Relaxed crystal structures

Mn23B6 (Fm-3m), relaxed in r2SCAN:
{"group": "Fm-3m", "cell": {"a": 10.929}, "sites": [["Mn", "4a", 0, 0, 0], ["Mn", "8c", 0.25, 0.25, 0.25], ["Mn", "32f", 0.382, 0.382, 0.382], ["Mn", "48h", 0, 0.171, 0.171], ["B", "24e", 0.2803, 0, 0]]}

Mn2Ag3 (P4/m), relaxed in r2SCAN:
{"group": "P4/m", "cell": {"a": 6.635, "c": 3.805}, "sites": [["Mn", "4j", 0.2058, 0.3973, 0], ["Ag", "1a", 0, 0, 0], ["Ag", "1d", 0.5, 0.5, 0.5], ["Ag", "4k", 0.0969, 0.6931, 0.5]]}

Mn2Ga3 (I4/mmm), relaxed in r2SCAN:
{"group": "I4/mmm", "cell": {"a": 2.786, "c": 18.728}, "sites": [["Mn", "4e", 0, 0, 0.4042], ["Ga", "2a", 0, 0, 0], ["Ga", "4e", 0, 0, 0.192]]}
